Relaxed surfaces of MoTe (P63/m)

Miller indices refer to the conventional cell with roughly a = 9.0 Å, c = 4.6 Å. A slab's termination, or an adsorbate's site, needn't be the most stable one. Unless it was free, the lattice is the bulk crystal's, which may come from another functional.

A (10-10) slab (6 Mo and 6 Te atoms), relaxed in RPBE:
12
Lattice="4.5497 0 0 0 9.0981 0 0 0 20.9087" pbc="T T F"
Te 3.412 5.338 7.274
Te 1.137 2.189 8.171
Mo 1.137 4.913 8.955
Mo 3.412 3.43 9.376
Te 1.137 7.674 9.531
Mo 3.412 6.037 10.028
Mo 1.137 3.061 10.881
Te 3.412 1.424 11.377
Mo 1.137 5.668 11.533
Mo 3.412 4.185 11.954
Te 3.412 6.909 12.737
Te 1.137 3.76 13.635

A (10-10) slab with O added as an adsorbate (12 Mo, 1 O and 12 Te atoms), relaxed in RPBE with the first 12 atoms held:
25
Lattice="-9.0994 0 0 -4.5497 -9.0981 0 0 0 20.9087" pbc="T T F"
Te -10.237 -3.76 6.024
Te -5.687 -3.76 6.024
Te -12.512 -6.909 6.921
Te -7.962 -6.909 6.921
Mo -7.962 -4.185 7.705
Mo -3.412 -4.185 7.705
Mo -10.237 -5.668 8.126
Mo -5.687 -5.668 8.126
Te -7.962 -1.424 8.281
Te -3.412 -1.424 8.281
Mo -10.237 -3.061 8.778
Mo -5.687 -3.061 8.778
Mo -7.957 -6.052 9.626
Mo -3.422 -6.074 9.666
Te -10.163 -7.803 9.937
Te -5.674 -7.635 10.206
Mo -7.994 -3.434 10.28
Mo -3.397 -3.395 10.279
Mo -10.252 -5.042 10.675
Mo -5.737 -4.865 10.738
Te -1.138 -2.261 11.507
Te -5.715 -2.12 11.465
O -11.735 -6.125 11.776
Te -7.989 -5.37 12.38
Te -3.865 -4.769 12.705

A (10-10) slab with O added as an adsorbate (12 Mo, 1 O and 12 Te atoms), relaxed in RPBE with the first 12 atoms held:
25
Lattice="-9.0994 0 0 -4.5497 -9.0981 0 0 0 20.9087" pbc="T T F"
Te -10.237 -3.76 6.024
Te -5.687 -3.76 6.024
Te -12.512 -6.909 6.921
Te -7.962 -6.909 6.921
Mo -7.962 -4.185 7.705
Mo -3.412 -4.185 7.705
Mo -10.237 -5.668 8.126
Mo -5.687 -5.668 8.126
Te -7.962 -1.424 8.281
Te -3.412 -1.424 8.281
Mo -10.237 -3.061 8.778
Mo -5.687 -3.061 8.778
Te -5.437 -7.971 9.614
Mo -7.99 -6.112 9.707
Mo -3.414 -6.023 9.669
Te -10.363 -7.66 10.157
Mo -7.966 -3.408 10.281
Mo -3.407 -3.412 10.29
O -7.235 -7.826 10.489
Mo -10.208 -4.895 10.725
Mo -5.679 -4.906 10.676
Te -5.669 -2.174 11.476
Te -1.134 -2.157 11.476
Te -7.93 -5.264 12.42
Te -3.437 -5.331 12.393

A (10-10) slab (12 Mo and 12 Te atoms), relaxed in RPBE with the first 12 atoms held:
24
Lattice="-9.0994 0 0 -4.5497 -9.0981 0 0 0 20.9087" pbc="T T F"
Te -10.237 -3.76 6.024
Te -5.687 -3.76 6.024
Te -12.512 -6.909 6.921
Te -7.962 -6.909 6.921
Mo -7.962 -4.185 7.705
Mo -3.412 -4.185 7.705
Mo -10.237 -5.668 8.126
Mo -5.687 -5.668 8.126
Te -7.962 -1.424 8.281
Te -3.412 -1.424 8.281
Mo -10.237 -3.061 8.778
Mo -5.687 -3.061 8.778
Mo -7.962 -6.037 9.631
Mo -3.412 -6.037 9.631
Te -10.237 -7.676 10.126
Te -5.687 -7.676 10.126
Mo -7.962 -3.431 10.283
Mo -3.412 -3.431 10.283
Mo -10.237 -4.914 10.702
Mo -5.687 -4.914 10.703
Te -5.687 -2.192 11.489
Te -1.137 -2.191 11.489
Te -7.962 -5.339 12.385
Te -3.412 -5.341 12.384
